Relaxed structures from a DFT study of these cases:
- the reaction O-H* + HfCl4 → O-HfCl3* + HCl at a full inhibitor layer of (dimethylamino)trimethylsilane (bound by SiMe3(NMe2) + H* → SiC3H9* + C2H7N; 2.7 per nm²), less one molecule per cell, on amorphous Al2O3 with 7.2 OH per nm²
- HfCl4 adsorbed on a full inhibitor layer of (dimethylamino)trimethylsilane (bound by SiMe3(NMe2) + H* → SiC3H9* + C2H7N; 2.7 per nm²), less one molecule per cell, on amorphous Al2O3 with 7.2 OH per nm²
- the reaction O-[C3H9Si]* + HfCl4 → O-HfCl3* + [C3H9Si]Cl at a full inhibitor layer of (dimethylamino)trimethylsilane (bound by SiMe3(NMe2) + H* → SiC3H9* + C2H7N; 2.7 per nm²), less one molecule per cell, on amorphous Al2O3 with 7.2 OH per nm²
- the reaction O-[C3H9Si]* + HfCl4 → O-HfCl3* + [C3H9Si]Cl at a full inhibitor layer of (dimethylamino)trimethylsilane (bound by SiMe3(NMe2) + H* → SiC3H9* + C2H7N; 2.7 per nm²) on amorphous Al2O3 with 7.2 OH per nm²
- the reaction O-H* + HfCl4 → O-HfCl3* + HCl at a full inhibitor layer of (dimethylamino)trimethylsilane (bound by SiMe3(NMe2) + H* → SiC3H9* + C2H7N; 2.7 per nm²) on amorphous Al2O3 with 7.2 OH per nm²
- HfCl4 adsorbed on a full inhibitor layer of (dimethylamino)trimethylsilane (bound by SiMe3(NMe2) + H* → SiC3H9* + C2H7N; 2.7 per nm²) on amorphous Al2O3 with 7.2 OH per nm²

They can include metastable forms and reference structures, such as a clean host or a free molecule. Learned potentials proposed many of the starting structures, and made any amorphous part.

A slab (Al36C6Cl4H30HfO61Si2), relaxed in r2SCAN+rVV10 with the first 52 atoms held:
140
Lattice="10.3634 0 0 -0.0736 10.699 0 0 0 27.5" pbc="T T F"
H 0.559 4.656 6
H 9.607 0.713 6.199
H 5.632 10.403 6.731
O 0.467 5.129 6.829
O 9.748 10.666 6.761
H 9.216 6.821 7.071
O 5.081 10.394 7.52
H 5.85 3.325 7.611
H 1.074 0.032 7.696
O 8.667 6.339 7.703
O 9.895 2.857 7.856
O 7.309 9.059 7.923
O 7.394 1.112 8.008
O 5.21 2.731 8.013
O 2.407 3.369 8.13
Al 9.449 4.684 8.081
Al 1.776 5.05 8.104
O 2.843 6.349 8.106
Al 8.641 10.293 8.097
O 1.708 0.529 8.281
Al 1.059 2.227 8.485
Al 5.694 1.061 8.626
O 7.882 4.029 8.639
O 9.609 8.793 8.656
Al 8.473 2.212 8.85
Al 5.698 9.097 8.78
Al 8.071 7.672 8.858
O 3.776 9.044 9.201
Al 3.864 3.176 9.336
O 0.419 4.942 9.326
O 9.387 0.712 9.424
Al 3.141 7.388 9.432
O 4.031 1.361 9.509
O 6.329 7.542 9.528
Al 2.936 10.63 9.5
O 5.972 10.427 9.972
Al 6.879 4.149 10.114
O 0.801 2.328 10.245
O 5.134 4.168 10.174
Al 10.305 8.272 10.16
O 1.593 7.613 10.329
O 9.011 7.104 10.36
O 7.605 2.534 10.503
O 2.728 4.054 10.619
Al 0.226 0.58 10.739
O 4.096 6.629 10.674
Al 0.954 4.024 10.781
O 1.936 10.629 10.955
O 7.274 5.504 11.122
Al 5.875 6.843 11.183
O 9.971 9.604 11.252
Al 4.009 4.947 11.604
Al 8.89 5.926 11.689
Al 5.912 10.143 11.685
O 10.063 4.55 11.945
Al 8.058 1.786 12.063
Al 1.978 7.265 12.072
O 9.799 1.346 12.207
O 6.327 8.431 12.189
O 7.166 0.377 12.464
O 2.466 5.639 12.554
O 5.222 5.941 12.602
O 0.269 7.44 12.649
Al 2.538 10.373 12.678
O 4.423 10.51 12.689
O 4.502 3.557 12.822
Al 10.069 9.141 12.895
O 2.738 8.52 13.078
O 7.595 3.046 13.18
O 2.341 1.359 13.436
O 8.627 5.931 13.486
O 0.881 10.222 13.515
Al 0.365 1.21 13.738
Al 3.526 2.53 13.83
Al 6.021 3.269 13.838
Al 9.706 4.351 13.806
Al 7.06 8.569 13.846
O 8.808 8.615 13.961
O 0.24 2.897 14.339
Al 2.25 5.36 14.28
Al 5.15 6.135 14.299
Al 5.13 0.069 14.379
Al 9.918 7.046 14.414
O 0.556 5.541 14.52
O 5.032 1.84 14.557
O 6.511 7.147 14.715
H 1.598 3.321 14.816
O 2.571 3.694 14.797
O 3.489 6.526 14.849
O 6.614 10.029 14.835
O 6.036 4.704 14.914
Al 2.79 8.254 14.917
O 9.509 0.835 15.042
Al 7.639 5.63 15.061
O 0.925 8.084 15.138
O 8.659 4.18 15.308
O 3.897 9.705 15.314
Al 8.11 0.026 15.77
H 2.136 0.508 15.801
Al 9.32 2.581 15.803
O 8.839 6.76 15.923
H 0.705 8.38 16.031
O 7.738 1.716 16.327
H 8.503 7.586 16.315
O 2.744 8.125 16.797
H 1.005 5.804 16.909
H 7.06 1.979 16.954
O 8.341 9.555 17.004
Cl 1.966 0.48 17.082
O 10.338 2.841 17.17
H 2.467 7.305 17.232
H 2.449 4.812 17.285
Hf 4.139 9.431 17.474
Cl 5.68 7.693 17.59
C 1.526 5.241 17.688
Cl 5.324 0.829 17.781
H 0.795 8.753 18.09
H 10.042 7.373 18.165
Si 0.393 3.881 18.345
H 8.693 5.248 18.294
H 9.941 1.057 18.547
H 1.785 5.908 18.519
C 10.301 8.333 18.617
Si 8.828 9.478 18.585
C 9.225 4.679 19.063
C 9.319 0.473 19.223
H 2.252 2.53 19.298
H 8.407 1.047 19.412
H 8.543 3.919 19.455
H 0.27 8.135 19.639
Cl 3.246 9.366 19.647
C 1.376 3.047 19.697
H 7.412 7.72 19.712
C 7.619 8.783 19.827
H 9.462 5.365 19.88
H 6.667 9.316 19.868
H 9.843 0.376 20.178
H 0.79 2.325 20.265
H 1.74 3.804 20.398
H 8.103 8.92 20.801

A slab (Al36C6Cl3H29HfO61Si2), relaxed in r2SCAN+rVV10 with the first 52 atoms held:
138
Lattice="10.3634 0 0 -0.0736 10.699 0 0 0 27.5" pbc="T T F"
H 0.559 4.656 6
H 9.607 0.713 6.199
H 5.632 10.403 6.731
O 0.467 5.129 6.829
O 9.748 10.666 6.761
H 9.216 6.821 7.071
O 5.081 10.394 7.52
H 5.85 3.325 7.611
H 1.074 0.032 7.696
O 8.667 6.339 7.703
O 9.895 2.857 7.856
O 7.309 9.059 7.923
O 7.394 1.112 8.008
O 5.21 2.731 8.013
O 2.407 3.369 8.13
Al 9.449 4.684 8.081
Al 1.776 5.05 8.104
O 2.843 6.349 8.106
Al 8.641 10.293 8.097
O 1.708 0.529 8.281
Al 1.059 2.227 8.485
Al 5.694 1.061 8.626
O 7.882 4.029 8.639
O 9.609 8.793 8.656
Al 8.473 2.212 8.85
Al 5.698 9.097 8.78
Al 8.071 7.672 8.858
O 3.776 9.044 9.201
Al 3.864 3.176 9.336
O 0.419 4.942 9.326
O 9.387 0.712 9.424
Al 3.141 7.388 9.432
O 4.031 1.361 9.509
O 6.329 7.542 9.528
Al 2.936 10.63 9.5
O 5.972 10.427 9.972
Al 6.879 4.149 10.114
O 0.801 2.328 10.245
O 5.134 4.168 10.174
Al 10.305 8.272 10.16
O 1.593 7.613 10.329
O 9.011 7.104 10.36
O 7.605 2.534 10.503
O 2.728 4.054 10.619
Al 0.226 0.58 10.739
O 4.096 6.629 10.674
Al 0.954 4.024 10.781
O 1.936 10.629 10.955
O 7.274 5.504 11.122
Al 5.875 6.843 11.183
O 9.971 9.604 11.252
Al 4.009 4.947 11.604
Al 8.889 5.931 11.692
Al 5.916 10.141 11.69
O 10.072 4.565 11.955
Al 8.063 1.778 12.063
Al 1.973 7.274 12.081
O 9.81 1.363 12.193
O 6.322 8.42 12.189
O 7.201 0.346 12.455
O 2.463 5.645 12.554
O 5.225 5.943 12.603
O 0.266 7.454 12.664
Al 2.529 10.378 12.677
O 4.422 10.498 12.702
O 4.49 3.568 12.824
Al 10.063 9.157 12.897
O 2.735 8.523 13.098
O 7.571 3.026 13.177
O 2.324 1.394 13.346
O 8.631 5.947 13.493
O 0.877 10.233 13.529
Al 0.401 1.245 13.711
Al 3.508 2.531 13.82
Al 6.004 3.262 13.831
Al 9.736 4.381 13.817
Al 7.045 8.547 13.842
O 8.797 8.636 13.967
O 0.267 2.927 14.343
Al 2.26 5.354 14.279
Al 5.142 6.124 14.297
Al 5.087 0.061 14.4
Al 9.924 7.069 14.439
O 5.015 1.833 14.535
O 0.572 5.574 14.542
O 6.489 7.145 14.747
H 1.584 3.324 14.81
O 2.573 3.695 14.804
O 6.575 10.003 14.829
O 9.457 0.899 14.931
O 6.034 4.698 14.911
O 3.487 6.524 14.853
Al 2.79 8.255 14.946
Al 7.634 5.631 15.058
O 0.928 8.109 15.19
O 8.651 4.178 15.291
O 3.872 9.705 15.366
Al 8.123 0.006 15.633
Al 9.253 2.562 15.762
H 0.592 8.743 15.839
O 8.835 6.751 15.926
O 7.656 1.638 16.288
H 8.538 7.581 16.342
O 2.869 8.066 16.841
O 8.645 9.561 16.785
H 6.962 1.861 16.914
H 0.853 5.723 17.037
O 10.213 2.737 17.178
H 0.742 0.735 17.282
H 2.45 7.334 17.313
H 1.366 9.789 17.31
H 2.297 4.73 17.392
Hf 4.181 9.448 17.515
Cl 4.723 1.085 17.643
C 1.367 5.136 17.804
Cl 6.084 8.172 17.79
C 0.751 10.511 17.855
Si 9.43 9.778 18.22
H 10.087 7.386 18.345
Si 0.242 3.739 18.394
H 8.548 5.111 18.366
H 1.617 5.78 18.655
H 1.347 0.04 18.784
H 8.537 1.243 18.94
C 9.65 8.117 19.03
C 9.05 4.49 19.113
C 8.548 0.226 19.337
H 2.104 2.384 19.325
H 8.352 3.712 19.433
H 8.7 7.705 19.379
H 7.442 10.589 19.46
C 1.176 2.809 19.716
Cl 3.354 9.191 19.7
H -0.047 8.201 19.893
H 9.26 5.122 19.978
H 0.58 1.992 20.128
H 9.002 0.264 20.331
H 1.438 3.475 20.542

A slab (Al36C6H30O61Si2), relaxed in r2SCAN+rVV10 with the first 52 atoms held:
135
Lattice="10.3634 0 0 -0.0736 10.699 0 0 0 27.5" pbc="T T F"
H 0.559 4.656 6
H 9.607 0.713 6.199
H 5.632 10.403 6.731
O 0.467 5.129 6.829
O 9.748 10.666 6.761
H 9.216 6.821 7.071
O 5.081 10.394 7.52
H 5.85 3.325 7.611
H 1.074 0.032 7.696
O 8.667 6.339 7.703
O 9.895 2.857 7.856
O 7.309 9.059 7.923
O 7.394 1.112 8.008
O 5.21 2.731 8.013
O 2.407 3.369 8.13
Al 9.449 4.684 8.081
Al 1.776 5.05 8.104
O 2.843 6.349 8.106
Al 8.641 10.293 8.097
O 1.708 0.529 8.281
Al 1.059 2.227 8.485
Al 5.694 1.061 8.626
O 7.882 4.029 8.639
O 9.609 8.793 8.656
Al 8.473 2.212 8.85
Al 5.698 9.097 8.78
Al 8.071 7.672 8.858
O 3.776 9.044 9.201
Al 3.864 3.176 9.336
O 0.419 4.942 9.326
O 9.387 0.712 9.424
Al 3.141 7.388 9.432
O 4.031 1.361 9.509
O 6.329 7.542 9.528
Al 2.936 10.63 9.5
O 5.972 10.427 9.972
Al 6.879 4.149 10.114
O 0.801 2.328 10.245
O 5.134 4.168 10.174
Al 10.305 8.272 10.16
O 1.593 7.613 10.329
O 9.011 7.104 10.36
O 7.605 2.534 10.503
O 2.728 4.054 10.619
Al 0.226 0.58 10.739
O 4.096 6.629 10.674
Al 0.954 4.024 10.781
O 1.936 10.629 10.955
O 7.274 5.504 11.122
Al 5.875 6.843 11.183
O 9.971 9.604 11.252
Al 4.009 4.947 11.604
Al 5.879 10.122 11.643
Al 8.892 5.927 11.702
O 10.067 4.554 11.954
Al 8.006 1.816 12.092
Al 1.995 7.278 12.081
O 9.728 1.312 12.203
O 6.369 8.454 12.197
O 4.381 10.546 12.505
O 6.874 0.553 12.585
O 2.477 5.65 12.566
O 5.238 5.973 12.618
O 0.286 7.442 12.673
Al 2.548 10.398 12.687
O 4.491 3.602 12.81
Al 10.099 9.143 12.902
O 2.754 8.529 13.07
O 7.604 3.119 13.174
O 2.3 1.442 13.3
O 8.628 5.937 13.507
O 0.894 10.239 13.524
Al 0.379 1.226 13.717
Al 3.506 2.548 13.798
Al 6.013 3.341 13.809
Al 9.706 4.351 13.826
Al 7.075 8.52 13.876
Al 5.36 0.232 14.046
O 8.826 8.621 13.965
Al 2.26 5.392 14.3
Al 5.146 6.152 14.321
O 0.219 2.89 14.36
O 5.059 1.913 14.5
O 0.56 5.528 14.54
Al 9.963 7.055 14.451
O 2.582 3.711 14.808
O 6.502 7.152 14.802
O 6.625 9.995 14.799
O 9.433 0.839 14.948
H 1.624 3.338 14.85
O 6.04 4.725 14.93
O 3.502 6.543 14.875
Al 2.863 8.337 14.939
O 3.887 10 14.915
Al 7.655 5.633 15.09
O 1.001 8.053 15.187
O 8.65 4.163 15.345
Al 8.043 10.658 15.695
Al 9.253 2.517 15.768
O 8.863 6.76 15.938
H 3.919 10.059 15.887
H 0.841 8.366 16.087
O 7.625 1.612 16.294
H 8.556 7.6 16.332
O 3.1 8.553 16.687
O 8.461 9.476 16.88
H 7.04 1.872 17.007
H 0.63 5.601 17.124
O 10.173 2.571 17.223
H 3.062 7.791 17.266
H 2.09 4.69 17.563
H 0.645 0.329 17.924
C 1.12 5.045 17.927
H 1.12 9.346 17.966
H 8.243 4.791 18.247
Si 9.022 9.562 18.432
C 0.45 10.07 18.438
Si 0.045 3.601 18.458
H 9.397 7.123 18.649
H 1.305 5.73 18.761
H 8.296 1.129 18.993
C 8.753 4.254 19.052
H 7.783 7.552 19.217
C 8.827 7.876 19.198
H 6.943 10.63 19.284
C 8.089 0.126 19.373
H 8.105 3.438 19.382
H 1.83 2.262 19.547
H 0.807 10.201 19.463
C 0.888 2.713 19.868
H 8.859 4.947 19.889
H 9.192 7.876 20.229
H 0.26 1.914 20.268
H 8.337 0.123 20.438
H 1.11 3.404 20.686

A slab (Al36C6Cl4H30HfO61Si2), relaxed in r2SCAN+rVV10 with the first 52 atoms held:
140
Lattice="10.3634 0 0 -0.0736 10.699 0 0 0 27.5" pbc="T T F"
H 0.559 4.656 6
H 9.607 0.713 6.199
H 5.632 10.403 6.731
O 0.467 5.129 6.829
O 9.748 10.666 6.761
H 9.216 6.821 7.071
O 5.081 10.394 7.52
H 5.85 3.325 7.611
H 1.074 0.032 7.696
O 8.667 6.339 7.703
O 9.895 2.857 7.856
O 7.309 9.059 7.923
O 7.394 1.112 8.008
O 5.21 2.731 8.013
O 2.407 3.369 8.13
Al 9.449 4.684 8.081
Al 1.776 5.05 8.104
O 2.843 6.349 8.106
Al 8.641 10.293 8.097
O 1.708 0.529 8.281
Al 1.059 2.227 8.485
Al 5.694 1.061 8.626
O 7.882 4.029 8.639
O 9.609 8.793 8.656
Al 8.473 2.212 8.85
Al 5.698 9.097 8.78
Al 8.071 7.672 8.858
O 3.776 9.044 9.201
Al 3.864 3.176 9.336
O 0.419 4.942 9.326
O 9.387 0.712 9.424
Al 3.141 7.388 9.432
O 4.031 1.361 9.509
O 6.329 7.542 9.528
Al 2.936 10.63 9.5
O 5.972 10.427 9.972
Al 6.879 4.149 10.114
O 0.801 2.328 10.245
O 5.134 4.168 10.174
Al 10.305 8.272 10.16
O 1.593 7.613 10.329
O 9.011 7.104 10.36
O 7.605 2.534 10.503
O 2.728 4.054 10.619
Al 0.226 0.58 10.739
O 4.096 6.629 10.674
Al 0.954 4.024 10.781
O 1.936 10.629 10.955
O 7.274 5.504 11.122
Al 5.875 6.843 11.183
O 9.971 9.604 11.252
Al 4.009 4.947 11.604
Al 5.904 10.135 11.637
Al 8.877 5.924 11.735
O 10.036 4.535 11.948
Al 8.038 1.828 12.088
Al 2.004 7.263 12.067
O 9.736 1.278 12.23
O 6.399 8.465 12.18
O 2.453 5.627 12.531
O 4.396 10.552 12.473
O 6.879 0.592 12.572
O 5.249 6.013 12.626
O 0.306 7.452 12.702
Al 2.562 10.387 12.705
O 4.526 3.621 12.786
Al 10.092 9.144 12.9
O 2.804 8.501 13.037
O 7.701 3.146 13.197
O 2.307 1.431 13.29
O 0.911 10.2 13.543
O 8.586 5.935 13.556
Al 3.519 2.557 13.749
Al 0.376 1.18 13.756
Al 6.063 3.384 13.771
Al 9.571 4.284 13.839
Al 7.079 8.543 13.849
Al 5.329 0.281 14.008
O 8.823 8.628 13.973
Al 2.214 5.348 14.261
Al 5.171 6.172 14.327
O 0.166 2.837 14.38
Al 9.975 7.002 14.423
O 5.085 1.955 14.458
O 0.517 5.457 14.506
O 2.553 3.673 14.742
H 1.6 3.292 14.799
O 3.489 6.456 14.805
O 6.563 10.031 14.753
O 3.723 10.065 14.829
O 6.111 4.776 14.862
Al 2.966 8.279 14.868
O 6.262 7.429 14.958
O 9.487 0.732 15.065
O 1.179 7.961 15.278
O 8.67 4.088 15.473
Al 7.67 5.526 15.502
H 3.66 10.422 15.735
Al 7.998 10.642 15.761
Al 9.361 2.47 15.893
O 8.957 6.779 15.923
H 0.996 7.977 16.238
O 7.777 1.577 16.463
H 8.732 7.56 16.459
O 3.886 8.223 16.527
H 0.874 10.419 16.566
O 7.817 9.24 16.814
H 1.362 5.462 16.898
H 3.581 7.458 17.036
Hf 6.01 8.568 17.047
H 7.076 1.804 17.079
H 2.694 4.32 17.223
O 0.038 2.609 17.258
H 2.457 10.007 17.294
Cl 5.218 0.181 17.396
C 1.524 10.556 17.433
H 1.815 0.921 17.522
Cl 6.575 6.017 17.484
C 1.843 4.845 17.662
Si 0.606 3.634 18.392
H 2.217 5.508 18.447
Cl 0.404 7.85 18.439
H 9.074 5.232 18.469
H 8.671 10.091 18.885
Si 0.755 9.872 18.98
H 9.511 0.952 19.194
C 9.56 4.563 19.181
H 2.395 2.165 19.356
Cl 5.756 8.361 19.386
C 9.468 10.588 19.439
H 8.801 3.874 19.562
C 1.535 2.72 19.736
H 9.9 5.176 20.018
H 2.905 9.319 20.051
H 0.898 2.031 20.294
C 1.97 9.78 20.378
H 1.918 3.452 20.453
H 9.266 10.466 20.505
H 2.277 0.077 20.758
H 1.566 9.189 21.202

A slab (Al36C3Cl3H21HfO61Si), relaxed in r2SCAN+rVV10 with the first 52 atoms held:
126
Lattice="10.3634 0 0 -0.0736 10.699 0 0 0 27.5" pbc="T T F"
H 0.559 4.656 6
H 9.607 0.713 6.199
H 5.632 10.403 6.731
O 0.467 5.129 6.829
O 9.748 10.666 6.761
H 9.216 6.821 7.071
O 5.081 10.394 7.52
H 5.85 3.325 7.611
H 1.074 0.032 7.696
O 8.667 6.339 7.703
O 9.895 2.857 7.856
O 7.309 9.059 7.923
O 7.394 1.112 8.008
O 5.21 2.731 8.013
O 2.407 3.369 8.13
Al 9.449 4.684 8.081
Al 1.776 5.05 8.104
O 2.843 6.349 8.106
Al 8.641 10.293 8.097
O 1.708 0.529 8.281
Al 1.059 2.227 8.485
Al 5.694 1.061 8.626
O 7.882 4.029 8.639
O 9.609 8.793 8.656
Al 8.473 2.212 8.85
Al 5.698 9.097 8.78
Al 8.071 7.672 8.858
O 3.776 9.044 9.201
Al 3.864 3.176 9.336
O 0.419 4.942 9.326
O 9.387 0.712 9.424
Al 3.141 7.388 9.432
O 4.031 1.361 9.509
O 6.329 7.542 9.528
Al 2.936 10.63 9.5
O 5.972 10.427 9.972
Al 6.879 4.149 10.114
O 0.801 2.328 10.245
O 5.134 4.168 10.174
Al 10.305 8.272 10.16
O 1.593 7.613 10.329
O 9.011 7.104 10.36
O 7.605 2.534 10.503
O 2.728 4.054 10.619
Al 0.226 0.58 10.739
O 4.096 6.629 10.674
Al 0.954 4.024 10.781
O 1.936 10.629 10.955
O 7.274 5.504 11.122
Al 5.875 6.843 11.183
O 9.971 9.604 11.252
Al 4.009 4.947 11.604
Al 5.903 10.134 11.639
Al 8.875 5.922 11.729
O 10.041 4.545 11.948
Al 8.035 1.828 12.091
Al 2.013 7.271 12.07
O 9.734 1.278 12.221
O 6.398 8.461 12.179
O 2.457 5.632 12.534
O 4.394 10.553 12.476
O 6.877 0.589 12.577
O 5.251 6.01 12.624
O 0.324 7.47 12.712
Al 2.561 10.397 12.703
O 4.519 3.626 12.8
Al 10.095 9.158 12.901
O 2.817 8.507 13.042
O 7.693 3.145 13.197
O 2.306 1.441 13.29
O 8.596 5.952 13.548
O 0.917 10.209 13.54
Al 0.37 1.188 13.75
Al 3.516 2.561 13.768
Al 6.062 3.374 13.786
Al 9.58 4.307 13.844
Al 7.086 8.526 13.845
Al 5.33 0.274 14.01
O 8.831 8.633 13.973
Al 2.222 5.353 14.262
Al 5.185 6.153 14.325
O 0.152 2.849 14.359
Al 9.977 7.016 14.414
O 5.081 1.947 14.464
O 0.527 5.479 14.512
O 6.551 10.002 14.75
H 1.605 3.302 14.834
O 2.554 3.681 14.77
O 3.505 6.455 14.809
O 6.107 4.76 14.879
O 6.34 7.362 14.95
Al 3.004 8.288 14.868
O 3.73 10.065 14.85
O 9.46 0.734 15.023
O 1.216 7.988 15.294
O 8.672 4.126 15.467
Al 7.663 5.573 15.493
Al 7.99 10.644 15.741
H 3.738 10.39 15.774
Al 9.326 2.472 15.851
O 8.988 6.814 15.936
H 1.048 7.954 16.244
O 7.716 1.595 16.379
H 8.701 7.629 16.391
O 3.942 8.203 16.523
O 7.83 9.261 16.822
H 7.03 1.82 17.013
H 3.685 7.384 16.97
H 0.765 5.49 17.147
Hf 6.034 8.585 17.116
O 0.025 2.505 17.189
H 2.364 4.707 17.246
Cl 5.176 0.174 17.401
Cl 6.613 6.032 17.511
C 1.452 4.946 17.802
Si 0.616 3.374 18.429
H 1.726 5.593 18.641
H 2.687 2.036 18.674
H 8.871 4.522 19.069
C 1.876 2.346 19.339
Cl 5.824 8.4 19.439
C 9.594 3.878 19.576
H 1.421 1.441 19.746
H 9.059 3.002 19.951
H 2.322 2.897 20.171
H 9.971 4.427 20.442
